Relaxed surfaces of BiIn3B4O12 (R-3c)

Miller indices refer to the conventional cell with roughly a = 9.8 Å, c = 16.1 Å. A slab's termination, or an adsorbate's site, needn't be the most stable one. Unless it was free, the lattice is the bulk crystal's, which may come from another functional.

A (01-12) slab (16 B, 4 Bi, 12 In and 48 O atoms), relaxed in r2SCAN with the first 38 atoms held:
80
Lattice="7.7855 0 0 0 9.7996 0 0 0 24.9574" pbc="T T F"
O 6.432 0.693 10.248
O 2.539 4.207 10.248
O 6.358 5.616 10.362
O 2.465 9.083 10.362
B 7.305 0 11.073
O 3.412 1.356 11.073
In 1.466 2.45 11.073
In 5.358 2.45 11.073
O 7.305 3.544 11.073
B 3.412 4.9 11.073
B 7.305 4.922 11.073
O 3.412 6.286 11.073
In 1.466 7.35 11.073
In 5.358 7.35 11.073
O 7.305 8.413 11.073
B 3.412 9.778 11.073
O 0.466 5.616 11.783
O 4.359 9.083 11.783
O 0.392 0.693 11.898
O 4.285 4.207 11.898
O 5.71 1.79 13.06
O 1.817 3.11 13.06
O 5.642 6.672 13.181
O 1.75 8.028 13.181
O 2.719 5.973 13.912
O 6.611 8.726 13.912
In 0.656 0 13.988
Bi 4.549 0 13.988
B 2.589 2.439 13.975
B 6.482 2.461 13.975
Bi 0.656 4.9 13.988
In 4.549 4.9 13.988
B 2.617 7.339 14.001
B 6.509 7.361 14.001
O 2.487 1.073 14.063
O 6.38 3.827 14.063
O 7.349 1.772 14.794
O 3.456 3.128 14.794
O 7.175 6.601 7.407
O 3.282 8.099 7.407
O 7.173 1.715 7.483
O 3.28 3.185 7.483
Bi 2.202 0.023 8.058
O 4.273 1.073 8.06
O 0.381 3.827 8.06
Bi 6.095 4.877 8.058
B 0.268 2.432 8.215
B 4.16 2.467 8.215
O 4.07 6.023 8.215
B 0.238 7.29 8.194
B 4.13 7.41 8.194
O 0.177 8.676 8.215
In 6.153 0.056 8.301
In 2.261 4.844 8.301
O 1.196 6.648 8.981
O 5.089 8.052 8.981
O 1.106 1.822 9.136
O 4.999 3.078 9.136
O 7.316 6.685 14.866
O 3.423 8.015 14.866
O 4.785 5.612 16.101
O 0.892 9.088 16.101
O 4.772 0.779 16.294
O 0.88 4.121 16.294
In 7.617 2.367 16.846
In 3.724 2.533 16.846
In 7.627 7.345 16.849
In 3.734 7.354 16.849
B 5.744 4.977 16.942
B 1.851 9.722 16.942
B 5.74 0.083 17.042
O 1.832 1.326 16.988
O 5.725 3.574 16.988
B 1.847 4.817 17.042
O 1.81 6.223 16.99
O 5.703 8.476 16.99
O 6.629 5.715 17.648
O 2.736 8.984 17.648
O 6.715 0.733 17.712
O 2.823 4.167 17.712

A (11-20) slab (24 B, 6 Bi, 18 In and 72 O atoms), relaxed in r2SCAN:
120
Lattice="7.7855 0 0 3.2363 11.6598 0 0 0 29.1594" pbc="T T F"
O 7.871 10.689 7.166
Bi 5.158 6.773 7.41
O 7.766 2.329 7.702
B 6.741 3.058 7.71
O 5.646 3.689 7.799
O 9.148 8.732 7.832
In 3.549 0.618 7.87
B 8.835 10.04 7.854
O 4.942 11.488 8.239
O 3.665 5.693 8.285
O 4.623 8.378 8.623
O 2.949 2.455 8.662
O 6.682 6.65 8.906
O 9.642 10.695 8.902
O 5.225 1.055 9.1
O 8.16 4.726 9.08
In 1.006 2.724 9.564
B 7.393 5.643 9.642
B 3.553 5.796 9.643
In 2.58 8.662 9.55
B 5.004 11.436 9.581
B 5.943 0.073 9.692
In 4.7 3.03 9.748
In 6.295 8.549 9.961
O 2.677 6.675 10.216
O 5.997 10.633 10.197
O 1.04 0.638 10.388
O 4.324 4.989 10.463
O 6.67 2.869 10.747
O 8.274 8.659 10.755
O 7.252 5.829 11.021
O 9.284 11.645 11.045
O 1.812 3.492 11.407
O 3.5 9.485 11.387
O 3.742 2.131 11.505
O 5.144 7.76 11.545
Bi 9.339 5.717 12.04
B 6.658 2.834 12.115
B 8.255 8.648 12.14
Bi 7.157 11.595 12.067
B 2.748 2.821 12.15
In 5.484 5.697 12.208
B 4.286 8.651 12.164
In 3.265 11.593 12.175
O 7.511 2.005 12.837
O 5.773 3.647 12.837
O 9.196 7.937 12.837
O 7.265 9.336 12.805
O 3.613 5.811 13.207
O 5.127 11.533 13.204
O 2.717 2.852 13.528
O 4.284 8.724 13.541
O 4.993 0.806 13.925
O 8.229 4.85 13.907
O 6.567 6.566 13.899
O 9.903 10.757 13.879
In 4.67 2.837 14.576
In 8.562 2.837 14.583
B 3.539 5.742 14.571
B 7.431 5.742 14.589
In 6.252 8.659 14.556
In 10.144 8.659 14.603
B 5.167 11.588 14.579
B 9.06 11.588 14.581
O 1.1 0.806 15.234
O 4.336 4.85 15.252
O 2.674 6.566 15.261
O 6.01 10.757 15.281
O 6.61 2.852 15.632
O 8.176 8.724 15.619
O 7.506 5.811 15.952
O 9.02 11.533 15.955
O 3.619 2.005 16.322
O 1.881 3.647 16.322
O 5.303 7.937 16.323
O 3.372 9.336 16.355
B 2.765 2.834 17.044
B 6.641 2.821 17.009
In 1.591 5.697 16.951
B 4.362 8.648 17.02
B 8.179 8.651 16.996
In 7.158 11.593 16.985
Bi 5.446 5.717 17.119
Bi 3.264 11.595 17.092
O 9.037 7.76 17.614
O 7.634 2.131 17.655
O 5.705 3.492 17.752
O 7.393 9.485 17.772
O 3.359 5.829 18.138
O 5.391 11.645 18.115
O 2.777 2.869 18.412
O 4.381 8.659 18.405
O 8.217 4.989 18.697
O 4.932 0.638 18.772
O 6.57 6.675 18.943
O 9.89 10.633 18.963
In 2.402 8.549 19.198
In 8.593 3.03 19.412
B 2.05 0.073 19.468
B 3.5 5.643 19.517
B 7.446 5.796 19.516
In 4.898 2.724 19.596
In 6.473 8.662 19.609
B 8.897 11.436 19.579
O 1.332 1.055 20.059
O 4.267 4.726 20.079
O 2.789 6.65 20.253
O 5.749 10.695 20.257
O 6.842 2.455 20.497
O 8.516 8.378 20.536
O 7.558 5.693 20.875
O 8.835 11.488 20.921
In 7.442 0.618 21.29
O 5.256 8.732 21.327
B 4.943 10.04 21.306
B 2.848 3.058 21.449
O 1.754 3.689 21.36
O 3.873 2.329 21.458
Bi 9.05 6.773 21.75
O 3.978 10.689 21.994

A (10-14) slab (24 B, 6 Bi, 18 In and 72 O atoms), relaxed in r2SCAN with the first 52 atoms held:
120
Lattice="9.7996 0 0 0 12.5158 0 0 0 26.4765" pbc="T T F"
O 1.356 0.299 11.48
B 4.9 0.299 11.48
O 6.286 0.299 11.48
B 9.778 0.299 11.48
Bi 0 3.428 11.48
In 4.9 3.428 11.48
B 0.022 6.557 11.48
O 3.513 6.557 11.48
B 4.9 6.557 11.48
O 8.444 6.557 11.48
Bi 0 9.686 11.48
In 4.9 9.686 11.48
O 5.593 5.471 11.994
O 4.207 11.729 11.994
O 0.716 5.551 12.104
O 9.083 11.809 12.104
O 3.128 3.782 12.792
O 6.672 10.04 12.792
O 8.01 3.871 12.899
O 1.79 10.128 12.899
O 5.973 2.692 13.159
O 3.827 8.95 13.159
B 2.439 2.703 13.302
B 7.339 2.738 13.286
In 2.45 5.85 13.294
In 7.35 5.85 13.294
B 2.461 8.996 13.286
B 7.361 8.961 13.302
In 2.45 12.107 13.294
In 7.35 12.107 13.294
O 1.073 2.749 13.429
O 8.726 9.007 13.429
O 3.11 1.571 13.689
O 6.689 7.829 13.689
O 8.028 1.659 13.795
O 1.772 7.917 13.795
O 4.183 6.148 14.483
O 5.616 12.406 14.483
O 9.106 6.228 14.594
O 0.693 12.486 14.594
In 0 2.013 15.107
Bi 4.9 2.013 15.107
B 0 5.142 15.107
O 1.387 5.142 15.107
B 4.878 5.142 15.107
O 6.256 5.142 15.107
In 0 8.271 15.107
Bi 4.9 8.271 15.107
B 0 11.4 15.107
O 3.544 11.4 15.107
B 4.922 11.4 15.107
O 8.413 11.4 15.107
O 5.425 2.883 7.471
O 4.374 9.14 7.471
Bi 4.99 4.908 7.891
Bi 4.809 11.166 7.891
O 3.536 1.474 8.002
B 4.875 1.755 7.991
O 6.264 7.732 8.002
B 4.925 8.012 7.991
O 5.747 0.763 8.464
O 4.053 7.021 8.464
O 1.854 5.272 9.24
O 7.946 11.53 9.24
O 6.638 5.21 9.253
O 3.161 11.468 9.253
O 3.929 4.139 9.645
B 2.5 4.164 9.6
O 5.871 10.397 9.645
B 7.299 10.422 9.6
B 7.373 4.098 9.74
O 8.697 4.178 9.721
O 1.103 10.436 9.721
B 2.426 10.356 9.74
In 7.31 0.944 9.778
In 2.573 1.021 9.775
In 2.49 7.201 9.778
In 7.227 7.279 9.775
O 1.858 3.003 10.01
O 7.942 9.261 10.01
O 6.659 3.015 10.229
O 3.14 9.273 10.229
O 9.136 1.275 10.752
O 0.664 7.533 10.752
O 4.225 1.405 11.035
O 5.574 7.663 11.035
O 4.199 4.123 15.704
O 9.134 4.082 15.694
O 0.666 10.34 15.694
O 5.601 10.381 15.704
O 1.719 2.344 16.45
O 8.081 8.601 16.45
O 8.793 1.249 16.734
O 6.734 2.506 16.665
O 1.007 7.507 16.734
O 3.066 8.764 16.665
In 2.434 4.393 16.832
In 7.366 10.651 16.832
B 2.34 1.199 16.946
O 3.745 1.209 16.902
B 7.493 1.352 16.927
In 7.293 4.515 16.875
O 6.055 7.467 16.902
B 7.46 7.457 16.946
B 2.307 7.609 16.927
In 2.507 10.773 16.875
O 1.722 0.083 17.386
O 6.757 0.222 17.36
O 8.077 6.341 17.386
O 3.043 6.48 17.36
In 4.975 0.536 18.433
O 5.553 4.766 18.425
In 4.825 6.794 18.433
O 4.247 11.024 18.425
O 3.338 3.802 18.569
O 6.462 10.06 18.569
B 4.677 3.624 18.709
B 5.122 9.882 18.709
O 5.265 2.453 19.131
O 4.534 8.711 19.131

A (01-15) slab (32 B, 8 Bi, 24 In and 96 O atoms), relaxed in r2SCAN with the first 81 atoms held:
160
Lattice="9.7996 0 0 4.8998 15.1219 0 0 0 29.1419" pbc="T T F"
O 8.01 7.897 11.535
In 2.45 3.215 11.732
In 7.35 3.215 11.732
Bi 4.9 10.775 11.732
In 9.8 10.775 11.732
O 11.589 13.654 11.93
O 5.593 6.134 12.058
O 6.672 13.67 12.067
O 10.516 6.158 12.192
O 8.726 12.494 12.369
O 3.513 5.01 12.483
B 4.9 5.01 12.483
O 8.444 5.01 12.483
B 9.822 5.01 12.483
B 7.361 12.554 12.489
B 12.26 12.589 12.476
O 13.626 12.649 12.597
O 10.516 3.863 12.773
O 5.593 3.887 12.907
O 11.572 11.473 12.898
O 6.689 11.489 13.036
In 2.45 6.806 13.233
In 7.35 6.806 13.233
In 4.9 14.367 13.233
Bi 9.8 14.367 13.233
O 8.01 2.124 13.43
O 3.128 2.14 13.568
O 9.106 9.725 13.559
O 4.183 9.75 13.693
O 1.073 0.964 13.869
B 2.439 1.024 13.99
B 7.339 1.059 13.977
B 4.878 8.602 13.983
O 6.256 8.602 13.983
B 9.8 8.602 13.983
O 11.186 8.602 13.983
O 5.973 1.119 14.098
O 4.183 7.455 14.274
O 9.106 7.479 14.408
O 12.927 15.065 14.399
O 8.01 15.08 14.536
In 4.9 2.837 14.734
Bi 9.8 2.837 14.734
In 7.35 10.398 14.734
In 12.25 10.398 14.734
O 6.689 5.716 14.931
O 11.572 5.731 15.069
O 5.593 13.317 15.06
O 10.516 13.342 15.194
O 3.827 4.555 15.37
B 2.461 4.615 15.491
B 7.361 4.651 15.477
B 4.9 12.194 15.484
O 8.444 12.194 15.484
B 9.822 12.194 15.484
O 13.313 12.194 15.484
O 8.726 4.711 15.598
O 10.516 11.047 15.775
O 6.672 3.535 15.899
O 5.593 11.071 15.909
O 1.79 3.55 16.037
Bi 4.9 6.429 16.235
In 9.8 6.429 16.235
In 7.35 13.99 16.235
In 12.25 13.99 16.235
O 8.01 9.308 16.432
O 4.207 1.787 16.56
O 3.128 9.323 16.57
O 9.083 1.812 16.695
O 10.873 8.147 16.871
O 1.356 0.664 16.985
B 4.9 0.664 16.985
O 6.286 0.664 16.985
B 9.778 0.664 16.985
B 7.339 8.243 16.978
B 12.239 8.207 16.992
O 5.973 8.303 17.099
O 13.983 14.638 17.275
O 8.028 7.127 17.4
O 9.106 14.663 17.41
O 3.11 7.142 17.538
Bi 0.23 0.214 7.519
O 3.259 2.782 7.694
O 0.957 2.222 7.842
O 8.08 3.093 7.797
B 2.343 1.885 7.972
B 7.446 1.96 8.168
O 2.457 0.526 8.255
O 6.108 1.791 8.291
O 8.211 0.799 8.527
Bi 5.02 3.655 8.556
In 9.698 3.704 8.974
O 11.449 6.471 9.14
O 6.556 6.484 9.174
O 5.487 14.202 9.253
O 8.681 5.444 9.512
O 13.134 13.185 9.471
B 2.401 5.435 9.57
B 7.278 5.437 9.593
O 3.769 5.495 9.627
B 4.674 13.026 9.593
O 1.757 4.231 9.934
O 5.415 12.003 9.969
O 6.682 4.281 10.089
Bi 9.764 7.384 10.119
In 4.94 7.151 10.346
In 7.206 14.839 10.299
In 12.378 14.876 10.326
O 4.239 2.547 10.455
O 8.167 10.089 10.616
O 12.936 10.117 10.562
O 9.096 2.552 10.668
O 6.044 8.944 10.692
B 4.904 1.379 10.759
O 4.234 0.174 10.927
B 7.403 9.009 10.946
O 6.267 1.36 11.033
O 1.391 1.485 11.017
B 12.314 9.043 11.029
B 9.813 1.473 11.091
O 10.919 9.059 11.148
O 3.168 7.863 11.417
O 9.163 0.342 11.503
In 2.415 2.447 17.681
In 7.34 2.497 17.653
Bi 9.792 9.975 17.677
In 4.859 10.121 17.698
O 6.662 12.913 17.869
O 11.583 12.898 18.005
O 10.519 5.376 18.09
O 5.678 5.264 18.301
O 3.854 11.748 18.386
B 7.243 11.844 18.37
B 12.339 11.796 18.44
O 8.491 4.153 18.519
B 9.896 4.172 18.501
O 8.634 11.759 18.469
O 3.611 4.098 18.584
B 5.021 4.062 18.603
O 5.684 2.91 18.823
O 6.594 10.674 18.812
O 10.637 3.102 18.858
O 11.581 10.707 18.892
In 9.817 13.339 19.008
In 7.425 6.01 19.144
In 2.533 5.93 19.159
O 9.157 8.679 19.611
O 4.188 9.028 19.915
B 9.734 7.493 20.048
O 11.137 7.494 20.118
B 4.804 7.78 20.125
O 6.229 7.796 20.142
O 4.136 6.628 20.292
O 9.001 6.411 20.37
In 7.411 9.54 20.385
In 12.013 9.428 20.479
O 10.162 12.555 20.833
O 8.373 11.017 21.342
B 9.733 11.293 21.251
O 10.664 10.339 21.649
